Relaxed surfaces of Sc2Tc (I4/mmm)

Miller indices refer to the conventional cell with roughly a = 3.3 Å, c = 11.1 Å. A slab's termination, or an adsorbate's site, needn't be the most stable one. Unless it was free, the lattice is the bulk crystal's, which may come from another functional.

A (001) slab (6 Sc and 3 Tc atoms), relaxed in r2SCAN:
9
Lattice="3.2972 0 0 0 3.2972 0 0 0 28.9678" pbc="T T F"
Sc 0 0 7.437
Tc 1.649 1.649 8.909
Sc 0 0 10.413
Sc 1.649 1.649 12.996
Tc 0 0 14.484
Sc 1.649 1.649 15.972
Sc 0 0 18.555
Tc 1.649 1.649 20.059
Sc 0 0 21.531
